Relaxed structures from a DFT study of these cases:
- an O vacancy with 2 La in place of 2 Hf beside it near the interface of amorphous HfO2 on amorphous In3GaZn2O8
- an O vacancy near the interface of amorphous HfO2 on amorphous In3GaZn2O8

They can include metastable forms and reference structures, such as a clean host or a free molecule. Learned potentials proposed many of the starting structures, and made any amorphous part.

A periodic cell (Ga10Hf38In30La2O159Zn20), relaxed in r2SCAN:
259
Lattice="11 0 0 0 11 0 0 0 26.6804" pbc="T T T"
O 7.894 0.973 0.002
In 1.72 9.262 0.244
O 4.34 5.737 0.349
O 5.064 0 0.524
Ga 0.848 4.085 0.737
O 3.45 8.263 0.771
In 9.634 1.838 0.936
O 10.531 5.409 0.922
Zn 5.077 1.87 1.065
O 0.39 7.808 1.142
O 6.995 5.308 1.447
Zn 6.916 7.409 1.422
O 7.434 9.636 1.493
O 8.859 7.337 1.636
In 9.645 9.386 1.793
O 0.611 2.622 1.919
O 0.748 10.21 1.93
In 1.908 0.957 2.009
O 1.952 5.038 1.998
In 4.86 9.506 1.969
In 3.669 6.502 2.127
Zn 7.247 0.421 2.228
In 8.887 5.256 2.327
O 3.6 2.163 2.43
Zn 5.92 4.103 2.444
Ga 0.737 6.452 2.391
O 9.279 0.403 2.46
O 6.43 2.268 2.499
O 9.175 3.201 2.732
O 5.395 7.608 2.778
O 3.167 10.434 3.007
Zn 3.036 3.796 3.293
O 2.123 7.298 3.326
O 4.622 5.007 3.505
O 5.825 10.71 3.522
O 10.532 5.877 3.663
In 1.587 9.222 3.711
Zn 4.311 0.888 3.855
Zn 7.802 2.421 3.902
O 10.306 9.078 3.893
In 0.045 3.428 3.956
O 0.787 1.296 4.237
O 7.904 5.599 4.243
In 10.033 0.135 4.484
In 5.832 6.542 4.634
In 9.28 7.359 4.65
O 1.916 3.93 4.839
O 8.077 0.685 4.869
O 7.318 8.053 4.909
In 6.682 9.923 5.267
O 3.723 1.499 5.55
O 7.057 3.084 5.601
O 9.82 3.657 5.604
O 3.98 6.929 5.759
O 1.931 9.201 5.768
Ga 8.12 4.628 5.854
In 1.674 1.216 6.17
In 2.721 5.277 6.229
O 6.345 5.448 6.392
O 4.82 9.774 6.351
O 10.786 0.003 6.464
O 9.951 7.872 6.536
Zn 5.378 3.457 6.555
Ga 3.46 8.505 6.572
In 7.689 1.39 6.849
Zn 0.373 9.112 6.931
Ga 4.405 0.482 6.998
O 7.533 10.34 7.125
O 1.103 5.56 7.432
O 5.703 1.671 7.512
O 4.006 4.282 7.514
O 8.837 5.263 7.46
In 10.666 3.997 7.596
O 2.785 0.291 7.792
O 0.928 2.292 7.815
O 9.175 2.236 7.938
Zn 6.182 6.441 7.941
Ga 9.153 7.027 7.928
O 3.067 8.082 8.357
In 10.408 0.47 8.503
O 7.553 7.645 8.658
O 0.643 9.661 8.811
Zn 1.506 6.715 8.961
In 7.126 9.796 9.081
O 10.45 6.955 9.247
Zn 2.105 2.011 9.319
In 2.768 9.897 9.448
Zn 5.633 1.499 9.624
In 8.284 3.109 9.63
In 4.468 4.383 9.619
O 5.051 10.479 9.567
O 7.48 0.924 9.694
O 10.114 4.169 9.709
O 5.408 6.388 9.678
O 9.21 9.935 9.659
O 3.949 2.387 9.816
O 6.343 3.5 10.065
O 2.791 5.649 10.123
Ga 10.614 8.72 10.228
O 10.52 1.201 10.41
O 2.339 0.486 10.654
Ga 9.819 5.834 10.741
O 1.402 7.883 10.737
In 3.836 7.32 10.772
O 1.699 3.014 11.046
In 7.087 7.092 10.955
O 8.055 5.288 11.116
O 6.748 9.149 11.164
In 8.751 0.408 11.297
O 9.235 7.625 11.296
O 3.638 9.191 11.515
Ga 5.232 10.195 11.543
In 10.681 2.989 11.586
O 8.575 2.563 11.739
Zn 0.877 0.295 11.806
In 3.524 1.973 11.902
Zn 7.088 3.781 12.033
O 4.203 4.132 11.994
In 2.147 4.846 11.971
O 10.96 5.127 12.033
O 10.833 9.668 11.971
O 5.504 0.996 12.211
O 5.34 6.835 12.41
In 1.313 8.283 12.815
O 10.87 1.395 13.048
In 9.151 8.706 13.099
Ga 4.999 5.211 13.246
O 8.252 10.692 13.203
O 2.612 0.836 13.43
O 2.43 6.526 13.381
O 5.292 9.95 13.643
O 1.864 3.657 13.703
O 6.428 4.121 13.795
Zn 5.846 8.097 13.915
O 7.669 7.614 14.013
O 10.684 7.65 13.967
Hf 6.356 0.601 14.223
Zn 3.434 10.316 14.311
La 0.225 5.379 14.411
Zn 9.719 0.629 14.482
Hf 1.259 1.989 14.576
O 2.205 8.806 14.704
O 5.034 1.97 15.05
O 10.608 3.089 14.992
O 4.331 5.428 14.961
O 0.364 0.064 15.434
O 8.078 1.12 15.35
Hf 3.115 7.061 15.43
Zn 8.283 6.865 15.619
O 4.878 8.077 15.622
Hf 5.585 3.947 15.803
O 1.717 5.802 16.177
O 5.988 10.844 16.168
O 2.32 2.263 16.276
O 9.907 6.059 16.304
O 3.125 10.717 16.26
La 8.932 3.758 16.373
O 6.901 5.432 16.358
Hf 1.298 9.775 16.666
O 6.861 2.772 16.83
Hf 4.219 1.25 16.868
O 7.549 7.992 17.063
Hf 5.713 8.979 17.228
O 4.316 3.541 17.321
O 2.503 8.005 17.337
Hf 7.588 0.903 17.366
O 10.759 8.344 17.402
O 9.35 10.698 17.622
O 0.094 4.157 17.672
Hf 0.504 6.402 17.716
Hf 1.988 3.399 17.896
O 9.153 2.072 18.222
Hf 7.004 6.048 18.341
Hf 8.981 8.837 18.349
O 5.749 1.212 18.417
O 8.498 4.716 18.402
O 5.202 7.425 18.403
O 4.4 9.931 18.546
O 1.23 10.706 18.452
O 7.126 10.041 18.568
O 3.289 1.924 18.705
O 2.122 5.216 18.842
O 0.835 2.162 19.118
Hf 10.411 0.596 19.193
O 5.828 4.877 19.303
Hf 3.481 8.181 19.339
Hf 5.153 3.044 19.429
Hf 9.989 3.702 19.449
O 8.258 7.237 19.516
O 10.595 5.897 19.567
O 1.378 7.745 19.767
O 9.942 9.538 19.994
Hf 2.422 0.707 20.095
Hf 5.81 10.722 20.083
O 6.752 2.502 20.485
O 9.749 1.946 20.687
Hf 1.45 5.802 20.686
O 3.543 6.659 20.711
O 2.642 9.731 20.738
O 4.43 1.062 20.776
O 8.723 4.499 20.864
O 5.023 9.058 20.938
O 0.564 0.212 20.996
O 4.235 3.71 21.146
O 0.427 3.993 21.071
Hf 9.215 6.381 21.164
Hf 0.631 9.103 21.204
O 7.258 10.722 21.43
O 2.23 1.942 21.741
O 0.017 7.005 21.933
Hf 7.407 3.495 22.004
Hf 0.24 2.155 22.069
O 7.953 7.658 22.12
Hf 4.345 5.519 22.203
O 6.363 5.239 22.381
Hf 4.088 2.155 22.649
O 2.211 5.643 22.576
Hf 3.844 9.13 22.587
Hf 8.137 9.571 22.688
O 1.895 8.578 22.834
O 10.152 9.438 22.805
O 4.15 0.019 23.136
O 8.8 5.431 23.168
O 6.135 2.368 23.28
O 8.843 2.629 23.285
O 4.752 7.385 23.315
O 3.997 4.073 23.625
O 0.57 0.673 23.735
O 0.397 3.246 23.82
Hf 7.21 6.623 23.828
Hf 1.308 6.881 23.847
O 7.225 8.683 24.3
O 8.575 10.95 24.292
Hf 9.704 4.199 24.532
O 3.185 1.839 24.563
Hf 7.475 1.733 24.705
Hf 10.47 10.259 24.695
O 6.102 0.203 24.94
O 10.882 5.916 24.92
O 3.669 9.203 24.907
O 5.715 5.79 25.011
O 2.759 6.321 25.097
Hf 4.099 0.122 25.263
Hf 1.158 1.899 25.265
O 0.545 8.51 25.253
O 8.047 3.52 25.531
Hf 3.868 4.318 25.593
O 8.329 6.339 25.57
Hf 4.446 7.389 25.609
Hf 7.254 9.903 26.097
O 10.834 0.569 26.215
O 10.6 3.138 26.209
O 9.268 9.161 26.238
O 5.306 3.138 26.334
O 2.172 3.515 26.275
Zn 6.768 4.73 26.309
Hf 10.004 7.121 26.363
O 2.379 0.33 26.534
O 6.001 8.306 26.59

A periodic cell (Ga10Hf38In30La2O159Zn20, charge +1, net moment 1 μB), relaxed in r2SCAN:
259
Lattice="11 0 0 0 11 0 0 0 26.6804" pbc="T T T"
O 4.327 5.713 0.342
In 1.713 9.243 0.27
O 5.071 10.972 0.503
Ga 0.812 4.077 0.747
O 3.448 8.235 0.745
In 9.594 1.826 0.95
O 10.492 5.389 0.902
Zn 5.07 1.845 1.064
O 0.38 7.776 1.125
O 6.981 5.274 1.43
Zn 6.885 7.368 1.436
O 7.415 9.638 1.491
O 8.831 7.315 1.565
In 9.609 9.366 1.792
O 0.563 2.605 1.905
O 0.7 10.192 1.915
In 1.859 0.944 2.012
O 1.918 5.024 2.005
In 4.853 9.476 1.958
In 3.649 6.475 2.127
Zn 7.222 0.39 2.302
In 8.867 5.245 2.325
O 3.562 2.148 2.391
Ga 0.721 6.446 2.4
O 9.24 0.386 2.465
O 6.395 2.238 2.523
Zn 5.911 4.087 2.466
O 9.128 3.182 2.742
O 5.376 7.581 2.776
O 3.135 10.402 2.933
Zn 3.02 3.768 3.303
O 2.105 7.31 3.302
O 4.59 4.989 3.484
O 5.79 10.668 3.541
O 10.505 5.88 3.659
In 1.558 9.227 3.707
Zn 4.28 0.862 3.784
Zn 7.755 2.42 3.946
In 0 3.392 3.949
O 10.274 9.056 3.883
O 0.724 1.263 4.208
O 7.887 5.592 4.222
In 9.981 0.107 4.483
In 5.789 6.541 4.661
In 9.26 7.343 4.679
O 1.869 3.865 4.831
O 8.029 0.653 4.896
O 7.305 8.052 4.878
In 6.663 9.901 5.305
O 3.558 1.365 5.449
O 9.799 3.626 5.611
O 7.063 3.071 5.657
O 3.875 6.87 5.688
Ga 8.098 4.63 5.838
O 1.912 9.245 5.757
In 1.589 1.239 6.164
In 2.668 5.21 6.225
O 4.781 9.694 6.333
O 6.341 5.478 6.37
O 10.74 0.036 6.468
O 9.946 7.938 6.543
Ga 3.413 8.433 6.529
Ga 4.297 0.412 6.85
In 7.662 1.385 6.884
Zn 5.529 3.564 6.876
Zn 0.374 9.164 6.934
O 7.51 10.319 7.18
O 5.62 1.535 7.417
O 8.871 5.332 7.399
O 1.055 5.537 7.445
O 3.859 4.187 7.54
In 10.615 3.976 7.605
O 2.779 0.338 7.858
O 0.898 2.276 7.87
Ga 9.214 7.057 7.936
O 9.117 2.255 8.01
Zn 6.468 6.057 8.165
O 2.96 8.083 8.302
In 10.381 0.542 8.502
O 6.418 4.055 8.778
O 7.615 7.559 8.762
O 0.57 9.721 8.823
Zn 1.533 6.715 8.936
In 7.093 9.68 9.091
Zn 2.249 1.979 9.266
O 10.49 6.997 9.291
Zn 5.486 1.258 9.413
In 2.704 9.84 9.466
In 4.443 4.453 9.586
O 5.038 10.33 9.644
O 7.354 1.094 9.748
In 8.084 3.222 9.656
O 10.024 4.19 9.711
O 9.128 9.974 9.693
O 5.378 6.463 9.798
O 4.106 2.426 9.894
O 2.774 5.685 10.179
Ga 10.583 8.764 10.223
O 10.48 1.168 10.446
O 2.392 0.472 10.676
Ga 9.809 5.832 10.737
O 1.487 8.021 10.716
In 3.822 7.331 10.926
O 1.771 3.009 11.014
In 7.064 7.096 11.027
O 7.981 5.211 11.125
In 8.647 0.433 11.275
O 9.201 7.571 11.338
O 6.809 9.182 11.253
In 10.724 2.987 11.475
Ga 5.255 10.172 11.634
O 8.576 2.605 11.73
O 3.657 9.196 11.717
Zn 0.852 0.308 11.752
In 3.584 1.964 11.923
O 4.286 4.131 12.021
In 2.182 4.822 12
O 10.951 5.106 12.027
O 10.805 9.671 11.96
O 5.527 0.98 12.29
O 5.388 6.838 12.518
Zn 7.646 3.965 12.572
In 1.34 8.335 12.809
O 10.917 1.44 13.029
In 9.152 8.736 13.108
O 8.272 10.754 13.238
Ga 5.056 5.191 13.295
O 2.45 6.554 13.362
O 2.667 0.896 13.489
O 1.858 3.708 13.739
O 5.349 9.955 13.738
O 6.54 4.234 13.99
O 10.708 7.683 13.96
Zn 5.887 8.099 13.999
O 7.713 7.612 14.061
Hf 6.376 0.636 14.259
Zn 3.455 10.316 14.298
La 0.211 5.428 14.407
Zn 9.719 0.701 14.463
Hf 1.264 2.015 14.564
O 2.207 8.825 14.72
O 10.549 3.121 14.956
O 4.343 5.421 14.993
O 5.084 2.035 15.13
O 0.363 0.109 15.434
O 8.087 1.212 15.389
Hf 3.116 7.069 15.425
Zn 8.293 6.886 15.69
O 4.872 8.076 15.676
Hf 5.595 3.991 15.935
O 1.713 5.821 16.171
O 6.014 10.88 16.205
O 2.325 2.282 16.282
O 3.142 10.714 16.263
La 8.986 3.748 16.434
O 9.9 6.057 16.364
O 6.911 5.484 16.496
Hf 1.292 9.809 16.657
Hf 4.199 1.251 16.891
O 6.896 2.843 16.95
O 7.527 8.058 17.077
Hf 5.697 9.049 17.241
Hf 7.586 0.941 17.407
O 4.287 3.599 17.398
O 2.479 8.001 17.353
O 10.762 8.38 17.393
O 9.343 10.731 17.634
O 0.112 4.152 17.674
Hf 0.555 6.463 17.738
Hf 2.022 3.42 17.906
O 9.193 2.099 18.246
Hf 8.984 8.872 18.348
O 5.734 1.231 18.432
Hf 6.889 6.18 18.421
O 5.21 7.471 18.445
O 1.222 10.749 18.445
O 8.477 4.743 18.52
O 4.385 9.966 18.555
O 7.124 10.079 18.602
O 3.283 1.92 18.709
O 2.12 5.238 18.855
Hf 10.418 0.604 19.211
O 0.851 2.205 19.163
O 5.821 4.905 19.356
Hf 3.455 8.226 19.37
Hf 5.153 3.052 19.466
Hf 10.116 3.692 19.485
O 8.26 7.277 19.521
O 10.613 5.904 19.556
O 1.366 7.766 19.762
O 9.944 9.564 19.993
Hf 2.418 0.737 20.128
Hf 5.809 10.748 20.115
O 6.757 2.504 20.497
O 9.758 1.975 20.709
O 8.608 4.535 20.651
Hf 1.46 5.835 20.703
O 3.532 6.687 20.714
O 2.628 9.751 20.741
O 4.422 1.093 20.788
O 5.01 9.079 20.941
O 0.556 0.225 21.013
O 4.198 3.719 21.146
O 0.385 4.036 21.127
Hf 9.232 6.384 21.148
Hf 0.62 9.123 21.228
O 7.25 10.723 21.464
O 2.212 1.964 21.767
O 0.019 7.02 21.923
Hf 7.446 3.489 22.019
Hf 0.221 2.142 22.133
O 7.983 7.636 22.122
Hf 4.342 5.523 22.208
O 6.357 5.212 22.381
O 2.215 5.649 22.578
Hf 3.844 9.132 22.611
Hf 4.08 2.174 22.672
Hf 8.128 9.556 22.708
O 1.896 8.584 22.835
O 10.149 9.436 22.808
O 8.803 5.312 23.016
O 4.119 0.035 23.134
O 6.149 2.38 23.248
O 8.876 2.595 23.277
O 4.758 7.369 23.297
O 4.002 4.083 23.63
O 0.552 0.673 23.745
O 0.402 3.254 23.848
Hf 7.208 6.587 23.805
Hf 1.319 6.884 23.865
O 7.203 8.646 24.296
O 8.567 10.922 24.292
O 3.178 1.856 24.581
Hf 9.688 4.212 24.552
Hf 7.476 1.706 24.69
Hf 10.461 10.245 24.717
O 6.09 0.195 24.912
O 10.895 5.904 24.9
O 3.7 9.192 24.882
O 5.731 5.794 25.014
O 2.762 6.311 25.095
Hf 4.086 0.12 25.265
Hf 1.137 1.892 25.289
O 0.543 8.501 25.256
O 8.398 6.239 25.445
O 8.005 3.514 25.482
Hf 3.831 4.299 25.603
Hf 4.457 7.374 25.611
Hf 7.228 9.9 26.104
O 10.811 0.556 26.224
O 10.555 3.12 26.204
O 9.243 9.137 26.22
O 5.275 3.116 26.329
O 2.135 3.509 26.286
Zn 6.714 4.667 26.312
Hf 9.999 7.111 26.354
O 2.36 0.307 26.519
O 6.003 8.284 26.599
O 7.878 0.971 26.654

A periodic cell (Ga10Hf38In30La2O159Zn20, charge +1, net moment 1 μB), relaxed in r2SCAN:
259
Lattice="11 0 0 0 11 0 0 0 26.6804" pbc="T T T"
O 7.873 0.974 -0.002
In 1.71 9.25 0.253
O 4.329 5.724 0.356
O 5.064 10.979 0.515
Ga 0.828 4.083 0.735
O 3.439 8.245 0.767
In 9.609 1.834 0.933
O 10.506 5.399 0.92
Zn 5.072 1.849 1.051
O 0.379 7.794 1.144
Zn 6.902 7.388 1.424
O 6.983 5.291 1.451
O 7.409 9.633 1.501
O 8.843 7.331 1.653
In 9.626 9.378 1.786
O 0.582 2.616 1.909
O 0.72 10.201 1.925
In 1.88 0.948 1.992
O 1.931 5.03 2.001
In 4.865 9.482 1.962
In 3.652 6.492 2.133
Zn 7.229 0.406 2.268
In 8.871 5.242 2.33
O 9.253 0.392 2.446
O 3.576 2.152 2.399
Zn 5.887 4.088 2.425
Ga 0.722 6.445 2.397
O 6.387 2.245 2.526
O 9.143 3.186 2.751
O 5.386 7.587 2.785
O 3.151 10.41 2.955
Zn 3.021 3.778 3.277
O 2.107 7.291 3.334
O 4.599 4.994 3.498
O 5.807 10.677 3.548
O 10.516 5.864 3.664
In 1.58 9.221 3.703
Zn 4.297 0.872 3.794
Zn 7.749 2.438 3.926
In 0.023 3.412 3.94
O 10.294 9.071 3.895
O 0.737 1.283 4.212
O 7.898 5.588 4.258
In 10 0.126 4.454
In 5.818 6.518 4.638
In 9.258 7.356 4.63
O 1.898 3.873 4.828
O 8.05 0.676 4.862
O 7.3 8.036 4.941
In 6.68 9.912 5.298
O 3.591 1.331 5.481
O 9.846 3.671 5.624
O 7.102 3.094 5.662
O 3.946 6.87 5.753
O 1.929 9.212 5.773
Ga 8.146 4.633 5.871
In 1.616 1.191 6.146
In 2.711 5.209 6.202
O 6.346 5.457 6.413
O 4.83 9.669 6.393
O 10.752 0.011 6.454
O 9.951 7.849 6.523
Ga 3.434 8.44 6.559
In 7.73 1.392 6.843
Ga 4.33 0.387 6.9
Zn 5.548 3.516 6.862
Zn 0.338 9.123 6.889
O 7.607 10.327 7.14
O 5.683 1.501 7.357
O 1.109 5.552 7.433
O 3.916 4.203 7.533
O 8.84 5.253 7.505
In 10.691 3.981 7.588
O 0.937 2.261 7.833
O 2.782 0.293 7.857
Ga 9.184 7.017 7.927
O 9.177 2.252 7.992
Zn 6.242 6.427 7.966
O 3.058 8.078 8.366
In 10.421 0.523 8.492
O 7.593 7.636 8.701
O 0.583 9.67 8.785
Zn 1.529 6.724 8.932
O 6.309 3.516 8.993
In 7.169 9.803 9.078
Zn 2.229 1.944 9.253
O 10.479 6.988 9.266
Zn 5.701 1.566 9.408
In 2.654 9.852 9.476
In 8.242 3.28 9.628
In 4.42 4.412 9.59
O 5.183 10.665 9.613
O 7.483 1.023 9.72
O 10.163 4.189 9.706
O 5.43 6.361 9.694
O 9.194 9.983 9.711
O 4.067 2.359 9.855
O 2.787 5.696 10.154
Ga 10.601 8.747 10.224
O 10.566 1.18 10.425
O 2.358 0.489 10.669
Ga 9.862 5.829 10.726
O 1.436 7.995 10.73
In 3.879 7.329 10.794
In 7.098 7.088 10.943
O 1.829 3.048 10.96
O 8.018 5.189 11.019
O 6.76 9.154 11.139
In 8.786 0.448 11.319
O 9.203 7.56 11.317
O 3.735 9.24 11.392
In 10.803 2.978 11.5
Ga 5.3 10.258 11.567
O 8.637 2.622 11.685
Zn 0.908 0.273 11.85
In 3.563 1.965 11.934
O 4.307 4.134 11.954
In 2.21 4.847 11.998
O 10.976 5.106 12.032
O 10.796 9.668 11.977
O 5.536 1.042 12.274
O 5.385 6.838 12.41
Zn 7.643 3.949 12.503
In 1.279 8.267 12.822
O 10.86 1.413 13.027
In 9.13 8.707 13.105
Ga 5.077 5.2 13.237
O 8.252 10.709 13.206
O 2.595 0.809 13.418
O 2.442 6.532 13.355
O 5.295 9.954 13.63
O 1.888 3.605 13.655
O 6.535 4.216 13.915
O 10.659 7.62 13.949
Zn 5.858 8.108 13.931
O 7.67 7.582 14.008
Hf 6.342 0.627 14.262
Zn 3.438 10.304 14.319
La 0.247 5.362 14.426
Zn 9.71 0.636 14.495
Hf 1.248 1.965 14.589
O 2.205 8.794 14.678
O 4.336 5.419 14.92
O 10.607 3.094 14.981
O 5.03 2.012 15.075
O 0.362 0.066 15.413
O 8.067 1.156 15.352
Hf 3.123 7.067 15.424
Zn 8.279 6.867 15.643
O 4.879 8.082 15.623
Hf 5.558 3.978 15.892
O 1.732 5.804 16.171
O 3.108 10.721 16.247
O 5.969 10.855 16.173
O 2.318 2.283 16.271
O 9.914 6.056 16.286
La 8.923 3.775 16.396
O 6.872 5.462 16.407
Hf 1.285 9.77 16.689
Hf 4.199 1.238 16.887
O 6.851 2.792 16.861
O 7.55 8.01 17.064
Hf 5.71 8.983 17.244
O 2.491 8.02 17.317
Hf 7.581 0.918 17.388
O 4.283 3.579 17.372
O 10.752 8.346 17.4
O 9.343 10.711 17.619
O 0.093 4.165 17.666
Hf 0.513 6.407 17.729
Hf 1.984 3.406 17.91
O 9.143 2.083 18.227
O 5.74 1.218 18.423
O 8.504 4.737 18.403
Hf 6.998 6.064 18.383
O 5.197 7.433 18.411
Hf 8.978 8.85 18.356
O 1.219 10.714 18.447
O 4.39 9.945 18.536
O 7.119 10.053 18.571
O 3.278 1.907 18.698
O 2.11 5.23 18.84
O 0.828 2.17 19.123
Hf 10.402 0.607 19.204
O 5.832 4.876 19.333
Hf 3.478 8.193 19.363
Hf 5.146 3.044 19.458
Hf 9.99 3.716 19.461
O 8.259 7.258 19.53
O 10.591 5.906 19.566
O 1.376 7.753 19.759
O 9.941 9.555 19.991
Hf 2.413 0.716 20.114
Hf 5.798 10.729 20.093
O 6.75 2.497 20.493
O 9.741 1.958 20.688
Hf 1.445 5.811 20.697
O 3.535 6.662 20.715
O 2.627 9.74 20.741
O 4.421 1.073 20.779
O 8.711 4.509 20.859
O 4.997 9.058 20.926
O 0.552 0.22 21
O 0.42 4.003 21.073
O 4.216 3.712 21.153
Hf 9.21 6.387 21.181
Hf 0.621 9.11 21.213
O 7.241 10.714 21.438
O 2.218 1.948 21.751
O 0.015 7.012 21.93
Hf 7.406 3.498 22.011
Hf 0.226 2.159 22.084
O 7.942 7.657 22.129
Hf 4.338 5.522 22.218
O 6.354 5.235 22.388
O 2.203 5.649 22.582
Hf 3.833 9.127 22.6
Hf 4.079 2.16 22.664
Hf 8.123 9.57 22.701
O 1.887 8.581 22.837
O 10.141 9.437 22.806
O 4.134 0.02 23.135
O 8.793 5.431 23.166
O 6.128 2.37 23.277
O 8.843 2.628 23.283
O 4.748 7.382 23.313
O 3.987 4.074 23.631
O 0.555 0.675 23.736
O 0.393 3.251 23.825
Hf 7.199 6.62 23.836
Hf 1.302 6.883 23.861
O 7.21 8.68 24.309
O 8.566 10.948 24.295
Hf 9.694 4.199 24.538
O 3.178 1.84 24.572
Hf 7.465 1.728 24.704
Hf 10.459 10.258 24.703
O 6.089 0.201 24.931
O 10.872 5.917 24.923
O 3.667 9.195 24.9
O 5.704 5.788 25.015
O 2.749 6.316 25.103
Hf 4.087 0.115 25.263
Hf 1.145 1.897 25.269
O 0.535 8.509 25.258
O 8.034 3.517 25.525
Hf 3.855 4.31 25.603
O 8.319 6.329 25.573
Hf 4.437 7.381 25.617
Hf 7.232 9.906 26.106
O 10.82 0.568 26.218
O 10.582 3.133 26.206
O 9.25 9.156 26.243
O 5.299 3.133 26.339
O 2.156 3.511 26.28
Zn 6.757 4.723 26.308
Hf 9.991 7.115 26.367
O 2.365 0.317 26.527
O 5.99 8.295 26.6
